Relaxed surfaces of NaSr3Ta3Hf2N10 (C2)

Miller indices refer to the conventional cell with roughly a = 5.6 Å, b = 16.1 Å, c = 6.2 Å, beta = 107.4°. A slab's termination, or an adsorbate's site, needn't be the most stable one. Unless it was free, the lattice is the bulk crystal's, which may come from another functional.

A (10-1) slab (10 Hf, 50 N, 5 Na, 15 Sr and 15 Ta atoms), relaxed in r2SCAN with the first 19 atoms held:
95
Lattice="6.9961 0 0 0 15.9474 0 0 0 25.3546" pbc="T T F"
N 5.006 0.004 12.421
N 5.001 6.418 12.437
N 4.935 3.123 12.549
N 4.973 9.543 12.454
N 4.952 12.826 12.547
Sr 2.91 1.353 12.677
Ta 6.408 1.552 12.677
Hf 6.408 4.791 12.677
Sr 2.91 5.09 12.677
Ta 6.408 7.93 12.677
Sr 2.91 11.047 12.677
Hf 6.408 11.139 12.677
Na 2.91 14.405 12.677
Ta 6.408 14.355 12.677
N 0.884 3.123 12.806
N 0.867 12.826 12.808
N 0.813 0.004 12.934
N 0.818 6.418 12.918
N 0.846 9.543 12.9
N 2.28 0.032 7.613
Sr 6.914 5.154 7.649
Sr 6.858 10.912 7.625
Sr 0.013 1.443 7.672
N 2.114 6.392 7.824
Na 6.856 14.26 7.813
N 2.046 3.073 7.917
N 2.072 9.523 7.906
N 2.024 12.86 7.922
N 4.943 3.124 8.064
Hf 3.389 4.778 8.121
Hf 3.357 11.162 8.124
N 4.873 12.799 8.091
Ta 3.362 14.339 8.144
N 5.013 0.009 8.24
Ta 3.422 1.585 8.165
Ta 3.305 7.946 8.173
N 4.881 6.397 8.25
N 4.862 9.557 8.256
N 3.503 1.564 10.106
N 3.47 7.937 10.099
N 3.497 14.389 10.078
N 3.481 4.807 10.183
N 3.439 11.125 10.197
Ta 5.129 15.931 10.24
Sr 1.407 3.094 10.326
Hf 5 3.2 10.285
Na 1.402 6.408 10.29
Ta 5.032 6.391 10.252
Ta 5.01 9.557 10.26
Hf 4.966 12.767 10.278
Sr 1.392 13.004 10.328
N 6.415 4.845 10.408
Sr 1.416 9.361 10.373
N 6.405 11.081 10.399
N 6.402 1.562 10.519
N 6.331 7.978 10.56
N 6.356 14.37 10.557
N 6.413 1.562 14.836
N 6.484 7.978 14.795
N 6.459 14.37 14.798
N 6.401 4.845 14.946
Sr 4.412 3.094 15.029
Sr 4.403 9.361 14.982
N 6.41 11.081 14.956
Sr 4.427 13.004 15.027
Hf 0.819 3.2 15.07
Ta 0.787 6.391 15.103
Na 4.417 6.408 15.065
Ta 0.809 9.557 15.095
Hf 0.854 12.767 15.077
Ta 0.691 15.931 15.115
N 2.317 1.564 15.248
N 2.339 4.807 15.172
N 2.38 11.125 15.158
N 2.35 7.937 15.255
N 2.322 14.389 15.277
N 0.807 0.009 17.115
N 0.939 6.397 17.105
N 0.957 9.557 17.099
Ta 2.397 1.585 17.19
Hf 2.43 4.778 17.233
Ta 2.514 7.946 17.182
Hf 2.462 11.162 17.23
Ta 2.457 14.339 17.211
N 0.877 3.124 17.291
N 0.946 12.799 17.263
N 3.773 3.073 17.438
N 3.747 9.523 17.449
N 3.795 12.86 17.432
N 3.705 6.392 17.531
Na 5.959 14.26 17.542
N 3.539 0.032 17.742
Sr 5.807 1.443 17.683
Sr 5.901 5.154 17.706
Sr 5.958 10.912 17.729

A (151) slab (10 Hf, 50 N, 5 Na, 15 Sr and 15 Ta atoms), relaxed in r2SCAN with the first 19 atoms held:
95
Lattice="9.5142 0 0 1.2969 11.7851 0 0 0 25.257" pbc="T T F"
N 5.989 4.288 12.44
N 8.135 6.623 12.413
Sr 3.459 8.583 12.443
N 10.334 8.939 12.41
N 3.081 11.25 12.397
N 3.942 1.924 12.485
Sr 5.621 11.025 12.535
Hf 1.73 1.68 12.626
Ta 3.892 4.035 12.623
Ta 6.054 6.361 12.589
Ta 8.216 8.718 12.59
Hf 10.378 11.088 12.604
Na 8.649 4.068 12.66
N 8.161 10.869 12.747
Sr 6.487 1.883 12.847
N 3.973 6.162 12.836
N 6.098 8.521 12.795
N 9.031 1.519 12.857
N 1.794 3.831 12.86
Sr 1.277 1.915 7.578
Sr 3.616 4.448 7.615
N 4.964 9.545 7.596
Na 9.808 11.124 7.598
N 5.868 0.038 7.766
Sr 5.934 7.285 7.842
N 8.144 2.184 7.853
N 0.953 4.566 7.86
N 3.172 7.057 7.876
N 3.825 1.879 8.044
Ta 6.184 1.996 8.105
N 6.084 4.151 8.073
Hf 8.341 4.364 8.087
Hf 0.987 6.733 8.065
Ta 5.23 11.448 8.077
N 8.303 6.513 8.229
N 1.024 8.91 8.201
Ta 3.107 9.043 8.173
N 2.978 11.314 8.188
Sr 7.741 10.981 10.038
N 5.176 11.486 10.017
N 6.099 1.992 10.056
N 0.893 6.842 10.1
N 3.029 9.156 10.105
Hf 3.822 1.932 10.207
Hf 6.015 4.304 10.229
N 8.281 4.439 10.153
Ta 8.174 6.615 10.242
Ta 10.347 8.868 10.243
Ta 2.903 11.353 10.188
Sr 8.654 1.834 10.305
Na 3.633 6.611 10.259
N 1.67 1.64 10.385
N 6.145 6.416 10.446
N 10.406 11.082 10.396
N 3.864 4.071 10.489
Sr 1.345 4.45 10.495
N 8.338 8.662 10.498
N 8.282 8.698 14.747
N 1.648 1.72 14.783
N 3.799 4.036 14.814
Sr 8.608 6.065 14.785
N 6.006 6.358 14.786
N 10.424 11.159 14.793
Sr 1.304 8.472 14.903
Ta 9.16 1.435 14.997
Na 4.314 1.619 15.008
Ta 1.782 3.828 14.968
Ta 3.98 6.098 15.045
Hf 6.097 8.489 15.032
Hf 8.294 10.859 15.018
N 6.929 1.279 15.144
N 9.072 3.631 15.105
N 1.731 5.951 15.134
N 3.86 8.319 15.144
Sr 3.434 11.075 15.141
N 6.01 10.761 15.163
N 8.981 1.567 17.01
Ta 8.97 3.669 17.035
N 1.578 3.843 17.044
Ta 6.835 1.393 17.053
N 3.897 6.096 17.061
Ta 5.975 10.855 17.115
Hf 1.596 6.033 17.173
Hf 3.813 8.425 17.224
N 6.128 8.568 17.173
N 8.191 10.988 17.162
N 8.976 5.732 17.315
N 4.875 1.056 17.36
N 1.723 8.125 17.418
Sr 4.023 3.378 17.536
N 6.955 3.376 17.503
Sr 6.421 5.89 17.48
N 4.069 10.482 17.451
Sr 8.667 8.583 17.704
Na 1.575 11.201 17.731
